Relaxed structures from a DFT study of interstitial Al in Al3Ni (Pnma)

They can include metastable forms and reference structures, such as a clean host or a free molecule. Learned potentials proposed many of the starting structures, and made any amorphous part.

A periodic cell (Al97Ni32), relaxed in r2SCAN:
129
Lattice="-13.1669 0 0 -6.5835 -7.3073 -9.5349 6.5835 -7.3073 9.5349" pbc="T T T"
Al -15.325 -6.892 -8.862
Al -8.809 -6.878 -8.896
Al -12.041 -6.891 -7.796
Al -5.367 -6.857 -7.748
Ni -5.725 -9.253 -6.95
Ni -12.293 -9.128 -6.878
Al -9.807 -5.473 -6.747
Al -16.381 -5.444 -6.737
Al -14.269 -7.715 -6.506
Al -7.68 -7.737 -6.53
Al -10.994 -7.71 -5.417
Al -4.428 -7.663 -5.434
Al -13.101 -5.466 -5.167
Al -6.527 -5.502 -5.175
Al -4.419 -10.27 -5.082
Ni -15.565 -9.096 -5.014
Ni -9.03 -9.122 -5.039
Ni -10.727 -5.483 -4.508
Ni -4.149 -5.462 -4.488
Al -13.201 -9.132 -4.367
Al -6.715 -9.061 -4.326
Al -15.34 -6.867 -4.151
Al -15.32 -11.37 -4.142
Al -8.796 -11.361 -4.084
Al -8.76 -6.887 -4.128
Al -8.756 -4.074 -4.114
Al -15.328 -4.042 -4.117
Al -12.04 -11.372 -3.03
Al -5.477 -11.416 -2.96
Al -12.033 -6.904 -3.042
Al -5.461 -6.878 -3.02
Al -12.036 -4.057 -3.031
Al -5.49 -4.065 -3.039
Al -9.935 -9.132 -2.788
Al -3.322 -9.134 -2.747
Ni -14.022 -5.485 -2.705
Ni -7.457 -5.482 -2.639
Ni -12.308 -9.143 -2.116
Ni -5.718 -9.14 -2.134
Ni -12.308 -1.798 -2.116
Ni -5.742 -1.824 -2.124
Al -9.822 -12.768 -1.973
Al -3.222 -12.764 -1.965
Al -9.84 -5.484 -1.954
Al -3.223 -5.467 -2.002
Al -14.328 -7.767 -1.811
Al -7.705 -7.726 -1.76
Al -14.275 -10.573 -1.739
Al -7.714 -10.543 -1.732
Al -14.239 -3.272 -1.66
Al -7.723 -3.249 -1.716
Al -10.975 -7.707 -0.659
Al -4.407 -7.735 -0.657
Al -10.873 -3.214 -0.719
Al -4.447 -3.243 -0.673
Al -4.421 -10.552 -0.631
Al -10.989 -10.539 -0.645
Al -13.083 -5.777 -0.55
Al -13.099 -12.859 -0.407
Al -6.537 -12.784 -0.386
Al -6.516 -5.475 -0.405
Ni -2.435 -9.157 -0.283
Ni -9.016 -9.116 -0.268
Ni -2.459 -1.818 -0.288
Ni -8.992 -1.821 -0.232
Ni -4.146 -5.507 0.235
Ni -10.707 -12.763 0.267
Ni -4.155 -12.785 0.273
Al -0.091 -1.274 0.297
Al -6.638 -9.137 0.396
Al -0.062 -9.139 0.372
Ni -10.814 -5.406 0.377
Al -6.63 -1.83 0.414
Al -8.745 -11.352 0.647
Al -2.156 -11.384 0.64
Al -8.733 -6.875 0.588
Al -2.159 -6.922 0.64
Al -8.758 -4.07 0.709
Al -2.326 -4.082 0.696
Al 0.243 -3.659 0.8
Al -5.46 -11.378 1.745
Al 1.115 -11.37 1.72
Al 1.109 -7.007 1.7
Al -5.408 -6.921 1.723
Al -5.404 -4.057 1.731
Al -9.932 -9.088 1.991
Al -3.339 -9.147 1.98
Al -9.911 -1.864 2.037
Al -3.345 -1.819 1.988
Ni -7.438 -12.777 2.123
Ni -0.845 -12.806 2.105
Ni -7.343 -5.494 2.068
Ni -0.808 -5.469 2.124
Ni -5.713 -9.147 2.644
Ni 0.838 -9.154 2.654
Al 1.465 -4.552 2.681
Al -3.207 -5.527 2.823
Al -9.524 -5.754 2.863
Al -1.124 -10.575 3.033
Al -7.707 -10.54 3.027
Al -7.637 -7.745 3.024
Al -1.148 -7.735 3.037
Al -7.663 -3.241 3.033
Al -1.154 -3.273 3.097
Al -4.419 -10.561 4.123
Al 2.164 -10.551 4.116
Al -4.429 -7.73 4.124
Al -4.411 -3.249 4.117
Al 2.112 -7.757 4.152
Al -6.523 -5.478 4.361
Ni -2.448 -9.158 4.491
Ni -9.02 -9.123 4.503
Al -0.115 -5.593 4.505
Ni 2.365 -5.398 4.882
Ni -4.16 -5.485 5.04
Al -6.641 -9.147 5.177
Al -0.088 -9.141 5.177
Al -8.808 -6.859 5.374
Al -2.233 -6.935 5.455
Al -5.464 -6.886 6.511
Al 1.159 -6.891 6.518
Al 3.207 -9.152 6.735
Al -3.351 -9.129 6.72
Ni -7.451 -5.483 6.865
Ni -0.866 -5.489 6.891
Al -7.796 -7.73 7.663
Al -1.119 -7.718 7.816
Al -4.331 -7.692 8.865
Al 2.151 -7.714 8.88

A periodic cell (Al97Ni32), relaxed in r2SCAN:
129
Lattice="-13.1669 0 0 -6.5835 -7.3073 -9.5349 6.5835 -7.3073 9.5349" pbc="T T T"
Al -15.353 -6.905 -8.891
Al -8.779 -6.885 -8.893
Al -12.056 -6.905 -7.805
Al -5.465 -6.9 -7.789
Ni -12.319 -9.145 -6.89
Ni -5.72 -9.122 -6.858
Al -16.411 -5.483 -6.756
Al -9.826 -5.483 -6.757
Al -14.284 -7.731 -6.521
Al -7.716 -7.714 -6.515
Al -10.982 -7.72 -5.461
Al -4.421 -7.711 -5.397
Al -4.394 -10.514 -5.341
Al -6.54 -5.493 -5.172
Al -13.088 -5.435 -5.222
Ni -9.022 -9.144 -5.074
Ni -15.582 -9.116 -4.987
Ni -10.735 -5.467 -4.514
Ni -4.158 -5.474 -4.497
Al -13.174 -9.16 -4.392
Al -6.665 -9.127 -4.373
Al -8.73 -11.401 -4.17
Al -15.325 -6.801 -4.232
Al -8.742 -4.059 -4.156
Al -15.309 -11.396 -4.136
Al -8.785 -6.917 -4.114
Al -15.324 -4.086 -4.141
Al -12.055 -6.925 -3.18
Al -12.045 -11.361 -3.024
Al -5.516 -11.396 -3.028
Al -5.495 -6.901 -3.027
Al -12.089 -4.078 -3.021
Al -5.501 -4.068 -3.043
Al -9.978 -9.281 -2.907
Al -3.521 -9.286 -2.845
Ni -7.456 -5.487 -2.67
Ni -14.017 -5.536 -2.477
Ni -12.337 -9.056 -2.052
Ni -5.793 -9.145 -2.108
Al -1.438 -7.956 -2.063
Ni -12.336 -1.841 -2.104
Ni -5.765 -1.832 -2.129
Al -9.837 -12.77 -1.996
Al -3.254 -12.78 -1.991
Al -3.279 -5.489 -2.014
Al -9.822 -5.409 -2.048
Al -1.295 -3.125 -1.869
Al -14.297 -10.602 -1.716
Al -7.741 -10.58 -1.74
Al -7.752 -7.724 -1.727
Al -7.74 -3.254 -1.736
Al -10.572 -7.768 -0.865
Al -4.42 -7.739 -0.671
Al -12.837 -6.892 -0.705
Al -10.908 -3.205 -0.663
Al -4.458 -3.243 -0.682
Al -4.471 -10.575 -0.631
Al -11 -10.538 -0.623
Al -13.117 -12.792 -0.383
Al -6.538 -12.812 -0.407
Al -6.543 -5.488 -0.416
Ni -2.494 -9.184 -0.287
Ni -9.021 -1.827 -0.251
Ni -2.492 -1.789 -0.276
Ni -8.947 -9.197 -0.185
Al -13.143 -4.567 -0.243
Ni -10.799 -5.533 0.189
Ni -4.168 -5.498 0.249
Ni -10.745 -12.795 0.268
Ni -4.17 -12.796 0.267
Al -6.616 -9.146 0.409
Al -6.653 -1.838 0.395
Al -0.084 -1.846 0.412
Al -0.126 -9.213 0.451
Al -2.132 -6.87 0.524
Al -8.761 -11.416 0.646
Al -2.21 -11.39 0.65
Al -8.709 -6.903 0.708
Al -8.776 -4.091 0.667
Al -2.334 -4.011 0.703
Al -5.471 -11.384 1.747
Al -5.469 -6.911 1.725
Al -5.46 -4.073 1.725
Al 1.127 -11.385 1.759
Al 1.168 -6.915 1.778
Al 1.282 -4.07 1.9
Al -9.939 -9.136 2.015
Al -3.361 -9.11 1.966
Al -9.936 -1.824 2
Al -3.359 -1.797 1.98
Ni -7.449 -12.801 2.101
Ni -0.863 -12.79 2.111
Ni -7.432 -5.478 2.13
Ni -0.841 -5.443 2.069
Ni -5.731 -9.146 2.662
Ni 0.851 -9.147 2.674
Al -3.222 -5.549 2.776
Al -9.761 -5.512 2.85
Al -7.717 -10.552 3.016
Al -1.135 -10.548 3.01
Al -1.137 -7.708 2.98
Al -7.711 -3.238 3.029
Al -1.107 -3.231 2.999
Al -7.686 -7.729 3.058
Al 2.163 -10.552 4.136
Al -4.414 -10.548 4.118
Al -4.433 -7.726 4.125
Al -4.409 -3.27 4.098
Al 2.164 -7.735 4.153
Al 0.057 -5.499 4.335
Al -6.511 -5.486 4.369
Ni -9.023 -9.139 4.505
Ni -2.446 -9.131 4.474
Ni -4.148 -5.493 5.03
Ni 2.424 -5.482 5.044
Al -0.083 -9.125 5.148
Al -6.643 -9.163 5.172
Al -8.745 -6.895 5.417
Al -2.172 -6.908 5.396
Al -5.467 -6.904 6.507
Al 1.091 -6.896 6.505
Al -3.375 -9.126 6.715
Al 3.158 -9.078 6.718
Ni -7.434 -5.48 6.888
Ni -0.881 -5.498 6.88
Al -7.714 -7.696 7.815
Al -1.152 -7.732 7.789
Al -4.43 -7.719 8.887
Al 2.125 -7.711 8.886

A periodic cell (Al97Ni32), relaxed in r2SCAN:
129
Lattice="-13.1669 0 0 -6.5835 -7.3073 -9.5349 6.5835 -7.3073 9.5349" pbc="T T T"
Al -15.283 -6.923 -8.905
Al -8.753 -6.887 -8.912
Al -5.456 -6.951 -7.819
Al -12.013 -6.929 -7.795
Ni -12.289 -9.155 -6.88
Ni -5.735 -9.136 -6.888
Al -16.232 -5.634 -6.691
Al -9.776 -5.631 -6.629
Al -14.238 -7.745 -6.508
Al -7.707 -7.711 -6.512
Al -11.023 -7.75 -5.366
Al -4.444 -7.745 -5.4
Al -13.089 -5.476 -5.163
Al -6.579 -5.509 -5.142
Ni -15.594 -9.139 -5.045
Ni -9.021 -9.149 -5.032
Ni -10.731 -5.492 -4.461
Ni -4.171 -5.465 -4.548
Al -6.658 -9.142 -4.369
Al -13.227 -9.155 -4.337
Al -15.333 -11.39 -4.152
Al -15.36 -6.863 -4.195
Al -8.736 -11.382 -4.126
Al -8.761 -6.926 -4.098
Al -15.332 -4.06 -4.138
Al -8.771 -4.069 -4.074
Al -5.483 -11.385 -3.058
Al -12.032 -11.364 -2.981
Al -12.063 -6.886 -3
Al -5.457 -6.894 -3.029
Al -12.037 -4.062 -3.02
Al -5.469 -4.08 -3.014
Al -3.408 -9.168 -2.851
Al -9.946 -9.205 -2.778
Ni -14.033 -5.47 -2.678
Ni -7.434 -5.494 -2.645
Ni -12.327 -9.097 -2.072
Ni -5.737 -9.134 -2.13
Ni -12.306 -1.832 -2.112
Ni -5.72 -1.843 -2.101
Al -9.808 -12.766 -1.967
Al -3.229 -12.792 -2.014
Al -9.81 -5.452 -1.981
Al -3.234 -5.481 -2.001
Al -14.452 -7.726 -1.902
Al -14.335 -10.57 -1.777
Al -7.7 -10.568 -1.725
Al -7.709 -7.729 -1.726
Al -7.697 -3.254 -1.73
Al -14.288 -3.249 -1.746
Al -4.46 -10.56 -0.708
Al -10.833 -7.666 -0.706
Al -4.392 -7.748 -0.666
Al -4.399 -3.255 -0.644
Al -10.974 -3.234 -0.642
Al -11.039 -10.525 -0.525
Al -13.045 -12.867 -0.45
Al -6.553 -12.802 -0.409
Al -13.085 -5.502 -0.413
Al -6.516 -5.494 -0.395
Ni -9.001 -9.154 -0.25
Ni -8.999 -1.837 -0.268
Ni -2.423 -1.837 -0.268
Ni -2.369 -9.189 -0.188
Ni -4.223 -12.854 0.185
Al -0.024 -8.225 0.24
Ni -10.677 -12.84 0.285
Ni -4.148 -5.484 0.251
Ni -10.677 -5.445 0.275
Al -6.626 -9.144 0.415
Al -6.631 -1.853 0.407
Al -0.053 -1.834 0.383
Al -8.711 -4.06 0.648
Al -2.155 -4.068 0.648
Al -8.751 -11.395 0.67
Al -0.335 -10.547 0.708
Al -8.711 -6.899 0.681
Al -2.259 -6.861 0.662
Al -2.599 -11.425 0.866
Al -5.418 -11.381 1.726
Al -5.43 -6.911 1.736
Al -5.434 -4.081 1.746
Al 1.128 -4.045 1.719
Al -11.874 -6.781 1.868
Al -9.892 -9.145 2.013
Al -3.348 -9.065 2.047
Al -9.915 -1.822 1.99
Al -3.333 -1.812 1.996
Ni -7.377 -12.801 2.107
Ni -0.834 -12.712 2.053
Al -11.732 -11.612 2.061
Ni -7.404 -5.488 2.129
Ni -0.833 -5.498 2.105
Ni 0.847 -9.193 2.477
Ni -5.714 -9.143 2.669
Al -3.211 -5.476 2.819
Al -9.744 -5.427 2.816
Al -7.675 -10.557 3.026
Al -7.668 -7.724 3.043
Al -1.08 -7.734 3.021
Al -1.118 -3.253 3.028
Al -7.678 -3.244 3.029
Al -1.115 -10.582 3.182
Al -4.384 -10.573 4.112
Al 2.154 -7.741 4.14
Al -4.413 -3.257 4.138
Al 2.159 -3.244 4.117
Al 2.154 -10.458 4.231
Al -4.427 -7.715 4.155
Al -6.504 -5.473 4.386
Al 0.058 -5.512 4.363
Ni -9.012 -9.13 4.495
Ni -2.435 -9.123 4.514
Ni 2.438 -5.488 5.03
Ni -4.14 -5.48 5.06
Al -6.63 -9.149 5.171
Al -0.082 -9.091 5.223
Al -8.749 -6.901 5.399
Al -2.172 -6.896 5.417
Al -5.451 -6.896 6.524
Al 1.132 -6.901 6.519
Al -3.342 -9.14 6.757
Al 3.242 -9.138 6.756
Ni -7.436 -5.495 6.861
Ni -0.854 -5.495 6.872
Al -7.713 -7.734 7.776
Al -1.115 -7.732 7.788
Al 2.175 -7.766 8.889
Al -4.377 -7.738 8.884

A periodic cell (Al97Ni32), relaxed in r2SCAN:
129
Lattice="-13.1669 0 0 -6.5835 -7.3073 -9.5349 6.5835 -7.3073 9.5349" pbc="T T T"
Al -15.31 -6.912 -8.894
Al -12.139 -6.863 -7.82
Al -5.424 -6.901 -7.839
Al -9.905 -8.225 -7.399
Ni -12.25 -9.191 -6.97
Ni -5.714 -9.155 -6.908
Al -16.396 -5.496 -6.762
Al -9.798 -5.503 -6.745
Al -14.273 -7.749 -6.492
Al -7.547 -7.668 -6.453
Al -4.422 -7.731 -5.432
Al -11.164 -7.728 -5.256
Al -13.114 -5.482 -5.158
Al -6.522 -5.453 -5.176
Ni -9.04 -9.098 -5.086
Ni -15.617 -9.135 -5.028
Ni -10.746 -5.472 -4.48
Ni -4.147 -5.495 -4.512
Al -6.659 -9.207 -4.38
Al -13.289 -9.169 -4.307
Al -8.745 -11.365 -4.177
Al -8.776 -6.888 -4.158
Al -15.363 -11.386 -4.1
Al -15.337 -6.896 -4.128
Al -15.348 -4.082 -4.144
Al -8.75 -4.064 -4.137
Al -5.473 -6.927 -3.059
Al -5.484 -4.07 -3.083
Al -12.047 -11.392 -3.005
Al -5.449 -11.383 -3.032
Al -12.073 -6.865 -2.964
Al -12.045 -4.061 -3.02
Al -9.94 -9.157 -2.821
Al -3.371 -9.144 -2.788
Ni -7.444 -5.494 -2.696
Ni -14.051 -5.467 -2.609
Ni -5.734 -9.15 -2.126
Ni -12.307 -9.14 -2.113
Ni -12.309 -1.825 -2.118
Ni -5.731 -1.817 -2.136
Al -9.8 -12.782 -2.009
Al -3.239 -12.821 -1.985
Al -9.802 -5.477 -1.995
Al -3.292 -5.51 -2.015
Al -14.309 -3.152 -1.854
Al -7.709 -10.566 -1.761
Al -7.736 -7.751 -1.792
Al -14.324 -7.746 -1.757
Al -14.305 -10.552 -1.74
Al -7.68 -3.267 -1.735
Al -4.411 -3.276 -0.803
Al -10.974 -10.553 -0.652
Al -4.414 -10.562 -0.65
Al -10.951 -7.746 -0.651
Al -4.42 -7.712 -0.646
Al -10.971 -3.251 -0.65
Al -12.945 -5.636 -0.467
Al -6.489 -5.633 -0.529
Al -6.506 -12.784 -0.443
Al -13.04 -12.735 -0.44
Ni -9.001 -9.156 -0.278
Ni -2.448 -9.137 -0.269
Ni -9.01 -1.837 -0.292
Ni -2.449 -1.888 -0.099
Ni -10.701 -12.796 0.248
Ni -4.129 -12.806 0.273
Ni -10.673 -5.495 0.27
Ni -4.13 -5.407 0.325
Al -1.861 -4.308 0.315
Al -6.644 -1.759 0.33
Al -6.629 -9.121 0.381
Al -0.045 -9.13 0.387
Al -0.021 -1.839 0.364
Al -2.003 -14.09 0.51
Al -8.731 -11.389 0.631
Al -8.725 -6.931 0.637
Al -2.168 -11.354 0.658
Al -2.169 -6.952 0.663
Al -8.715 -4.075 0.651
Al -5.895 -4.118 1.511
Al -5.451 -11.377 1.729
Al 1.16 -11.368 1.729
Al 1.172 -6.925 1.747
Al 1.121 -4.089 1.707
Al -3.63 -3.242 1.67
Al -5.466 -6.888 1.754
Al -9.928 -9.162 1.97
Al -3.349 -9.143 1.995
Al -9.923 -1.838 1.962
Ni -7.444 -12.793 2.126
Ni -0.807 -12.753 2.103
Ni -0.805 -5.534 2.092
Ni -7.519 -5.548 2.192
Ni -5.719 -9.146 2.645
Ni 0.872 -9.146 2.645
Al -3.173 -5.561 2.828
Al -9.849 -5.496 2.786
Al -1.168 -3.22 2.903
Al -7.696 -10.563 3.021
Al -1.103 -10.542 3.02
Al -7.704 -7.767 3.023
Al -1.089 -7.739 3.028
Al -7.757 -3.254 3.085
Al -4.418 -10.558 4.124
Al 2.174 -10.563 4.108
Al -4.426 -7.735 4.136
Al 2.173 -7.734 4.124
Al 2.17 -3.262 4.102
Al -4.465 -3.263 4.155
Al 0.063 -5.46 4.345
Al -6.527 -5.486 4.391
Ni -9.017 -9.152 4.478
Ni -2.436 -9.14 4.489
Ni 2.433 -5.496 5.04
Ni -4.15 -5.497 5.051
Al -6.638 -9.14 5.156
Al -0.055 -9.141 5.155
Al -8.748 -6.902 5.393
Al -2.164 -6.897 5.388
Al -5.462 -6.902 6.513
Al 1.115 -6.898 6.496
Al -3.343 -9.151 6.741
Al 3.205 -9.092 6.689
Ni -7.442 -5.489 6.882
Ni -0.853 -5.481 6.851
Al -7.726 -7.743 7.772
Al -1.14 -7.717 7.756
Al -4.382 -7.726 8.869
Al 2.207 -7.736 8.891

A periodic cell (Al97Ni32), relaxed in r2SCAN:
129
Lattice="-13.1669 0 0 -6.5835 -7.3073 -9.5349 6.5835 -7.3073 9.5349" pbc="T T T"
Al -15.337 -6.876 -8.913
Al -8.757 -6.895 -8.889
Al -12.03 -6.912 -7.803
Al -5.458 -6.887 -7.781
Ni -12.304 -9.151 -6.876
Ni -5.715 -9.148 -6.895
Al -16.387 -5.475 -6.764
Al -9.836 -5.492 -6.715
Al -14.325 -7.775 -6.572
Al -7.702 -7.734 -6.52
Al -10.972 -7.715 -5.42
Al -4.403 -7.743 -5.418
Al -13.079 -5.785 -5.312
Al -6.513 -5.483 -5.166
Ni -15.599 -9.166 -5.044
Ni -9.013 -9.124 -5.029
Ni -4.142 -5.515 -4.527
Al -13.226 -9.148 -4.388
Al -6.634 -9.146 -4.365
Ni -10.81 -5.414 -4.384
Al -8.73 -6.884 -4.172
Al -15.32 -11.392 -4.121
Al -8.742 -11.361 -4.114
Al -15.322 -6.93 -4.122
Al -15.489 -4.09 -4.066
Al -8.755 -4.078 -4.052
Al -12.92 -3.668 -3.961
Al -12.054 -7.015 -3.061
Al -12.049 -11.379 -3.041
Al -5.457 -11.387 -3.016
Al -5.404 -6.929 -3.038
Al -5.4 -4.065 -3.03
Al -3.335 -9.155 -2.781
Al -9.929 -9.097 -2.77
Ni -7.339 -5.502 -2.693
Ni -13.972 -5.477 -2.637
Ni -12.305 -1.955 -2.176
Ni -12.326 -9.163 -2.107
Ni -5.709 -9.155 -2.117
Al -11.699 -4.561 -2.08
Ni -5.706 -1.829 -2.104
Al -9.794 -12.759 -1.964
Al -3.22 -12.789 -1.973
Al -9.52 -5.761 -1.897
Al -3.203 -5.536 -1.937
Al -14.288 -10.583 -1.728
Al -7.704 -10.548 -1.735
Al -7.633 -7.753 -1.737
Al -14.311 -7.743 -1.724
Al -1.151 -3.281 -1.664
Al -7.659 -3.25 -1.728
Al -10.999 -10.559 -0.645
Al -4.415 -10.569 -0.638
Al -11.051 -7.765 -0.609
Al -4.425 -7.738 -0.637
Al -4.408 -3.257 -0.644
Al -13.107 -12.818 -0.402
Al -6.515 -12.781 -0.393
Al -6.52 -5.486 -0.4
Ni -2.445 -9.166 -0.27
Ni -9.017 -9.131 -0.259
Al -13.279 -5.601 -0.256
Al -10.999 -2.971 -0.309
Ni -2.444 -1.823 -0.266
Ni -8.978 -1.797 -0.24
Ni -10.799 -5.406 0.121
Ni -10.73 -12.778 0.285
Ni -4.141 -12.798 0.266
Ni -4.157 -5.493 0.279
Al -6.638 -9.155 0.417
Al -0.084 -9.15 0.416
Al -6.614 -1.833 0.407
Al -0.128 -1.762 0.447
Al -8.805 -6.867 0.613
Al -8.733 -4.071 0.632
Al -8.742 -11.357 0.656
Al -2.169 -11.39 0.66
Al -2.23 -6.943 0.694
Al -2.21 -4.062 0.689
Al -5.449 -11.373 1.743
Al 1.096 -11.381 1.734
Al -5.453 -4.073 1.744
Al -5.46 -6.895 1.75
Al 1.162 -6.899 1.757
Al 1.11 -4.117 1.814
Al -9.957 -9.161 1.974
Al -3.348 -9.138 1.96
Al -9.903 -1.836 2.027
Al -3.348 -1.833 1.987
Ni -7.436 -12.801 2.068
Ni -0.87 -12.798 2.135
Ni -7.448 -5.491 2.104
Ni -0.863 -5.497 2.129
Ni 0.844 -9.14 2.65
Ni -5.721 -9.113 2.659
Al -9.802 -5.465 2.808
Al -3.236 -5.469 2.801
Al -7.793 -7.738 2.902
Al -7.689 -3.274 3.035
Al -1.128 -3.244 3.042
Al -7.653 -10.588 3.114
Al -1.137 -10.565 3.058
Al -1.116 -7.726 3.055
Al 2.14 -10.559 4.101
Al -4.287 -10.529 4.055
Al -4.327 -7.7 4.104
Al 2.154 -7.722 4.118
Al 2.166 -3.253 4.143
Al -4.402 -3.24 4.129
Al -6.512 -5.559 4.367
Al 0.049 -5.485 4.388
Ni -9.04 -9.134 4.486
Ni -2.406 -9.137 4.542
Ni -4.12 -5.464 5.041
Ni 2.432 -5.486 5.046
Al -6.672 -8.59 5.071
Al -0.044 -9.145 5.188
Al -8.806 -6.886 5.412
Al -2.154 -6.901 5.447
Al 1.129 -6.899 6.513
Al -5.364 -6.865 6.56
Al -3.324 -9.18 6.811
Al 3.242 -9.135 6.762
Ni -7.425 -5.507 6.879
Ni -0.851 -5.478 6.897
Al -7.677 -7.745 7.778
Al -1.099 -7.723 7.802
Al -4.425 -7.672 8.874
Al 2.176 -7.718 8.892

A periodic cell (Al97Ni32), relaxed in r2SCAN:
129
Lattice="-13.1669 0 0 -6.5835 -7.3073 -9.5349 6.5835 -7.3073 9.5349" pbc="T T T"
Al -15.361 -6.904 -8.871
Al -8.788 -6.888 -8.786
Al -12.011 -6.913 -7.812
Al -5.461 -6.883 -7.795
Ni -12.288 -9.134 -6.901
Ni -5.71 -9.133 -6.821
Al -16.373 -5.499 -6.73
Al -9.806 -5.47 -6.736
Al -14.268 -7.73 -6.515
Al -7.687 -7.708 -6.475
Al -10.972 -7.73 -5.422
Al -4.398 -7.712 -5.394
Al -13.087 -5.512 -5.181
Al -6.507 -5.488 -5.154
Ni -15.585 -9.134 -5.035
Ni -8.997 -9.134 -5.02
Ni -10.708 -5.502 -4.508
Ni -4.122 -5.482 -4.467
Al -13.204 -9.134 -4.369
Al -6.624 -9.134 -4.352
Al -15.311 -11.35 -4.128
Al -8.744 -11.365 -4.106
Al -15.311 -6.917 -4.128
Al -8.744 -6.902 -4.106
Al -15.271 -4.121 -4.092
Al -8.743 -4.072 -4.122
Al -12.022 -4.07 -3.104
Al -5.456 -11.366 -3.016
Al -12.006 -11.344 -3.032
Al -12.006 -6.923 -3.033
Al -5.456 -6.901 -3.016
Al -5.514 -4.099 -2.995
Al -9.919 -9.134 -2.777
Al -3.362 -9.133 -2.792
Ni -13.975 -5.554 -2.644
Ni -7.448 -5.484 -2.64
Ni -12.403 -1.826 -2.172
Ni -12.286 -9.134 -2.108
Ni -5.722 -9.133 -2.104
Al -9.828 -12.799 -1.973
Al -3.213 -12.756 -1.987
Al -9.828 -5.468 -1.973
Al -3.213 -5.511 -1.987
Ni -5.896 -1.826 -1.992
Al -14.294 -10.507 -1.75
Al -7.697 -10.548 -1.728
Al -14.294 -7.76 -1.75
Al -7.697 -7.719 -1.728
Al -7.803 -3.262 -1.722
Al -13.957 -3.586 -1.345
Al -11.045 -3.266 -0.665
Al -4.337 -3.201 -0.69
Al -4.415 -10.556 -0.644
Al -10.965 -10.538 -0.632
Al -10.965 -7.729 -0.632
Al -4.415 -7.711 -0.644
Al -6.527 -12.812 -0.391
Al -6.527 -5.455 -0.391
Al -13.064 -12.527 -0.329
Ni -8.999 -9.133 -0.256
Ni -2.447 -9.133 -0.263
Al -13.064 -5.741 -0.329
Ni -9.087 -1.826 -0.259
Ni -2.304 -1.826 -0.295
Ni -10.712 -12.767 0.299
Ni -4.141 -12.808 0.251
Ni -10.712 -5.5 0.299
Ni -4.141 -5.459 0.251
Al -6.625 -9.133 0.397
Al -0.057 -9.133 0.401
Al -6.668 -1.826 0.402
Al -0.022 -1.826 0.541
Al -8.732 -11.377 0.653
Al -2.189 -11.363 0.657
Al -8.732 -6.89 0.653
Al -2.189 -6.904 0.657
Al -8.777 -4.056 0.663
Al -2.205 -4.072 0.748
Al -5.455 -11.384 1.723
Al -5.455 -6.883 1.723
Al 1.122 -4.077 1.74
Al -5.427 -4.047 1.722
Al 1.158 -11.361 1.785
Al 1.159 -6.907 1.785
Al -9.922 -9.134 1.979
Al -3.343 -9.133 1.963
Al -9.938 -1.826 2.006
Al -3.311 -1.826 1.978
Ni -7.419 -12.805 2.107
Ni -0.842 -12.758 2.146
Ni -7.419 -5.462 2.107
Ni -0.842 -5.509 2.146
Ni -5.715 -9.133 2.64
Ni 0.865 -9.134 2.644
Al -9.79 -5.461 2.805
Al -3.223 -5.49 2.798
Al -7.712 -10.574 3.019
Al -1.116 -10.539 3.033
Al -7.712 -7.693 3.019
Al -1.115 -7.728 3.034
Al -7.684 -3.23 3.02
Al -1.103 -3.252 3.059
Al -4.343 -10.583 4.066
Al 2.178 -10.598 4.087
Al -4.343 -7.684 4.066
Al 2.178 -7.669 4.087
Al -4.389 -3.229 4.113
Al 2.185 -3.248 4.141
Al 0.077 -5.472 4.38
Al -6.503 -5.448 4.354
Ni -2.422 -9.133 4.509
Ni -8.991 -9.134 4.551
Al -6.431 -9.133 4.972
Ni -4.124 -5.457 5.026
Ni 2.461 -5.478 5.068
Al -0.065 -9.134 5.176
Al -2.159 -6.888 5.413
Al -8.688 -6.839 5.443
Al 2.537 -9.133 6.297
Al -5.438 -6.889 6.431
Al 1.069 -6.86 6.54
Al -3.401 -9.133 6.735
Al -8.245 -9.134 6.784
Ni -0.864 -5.475 6.895
Ni -7.391 -5.406 6.891
Al -1.22 -7.697 7.813
Al -7.376 -7.374 8.189
Al 2.246 -7.758 8.845
Al -4.461 -7.694 8.87
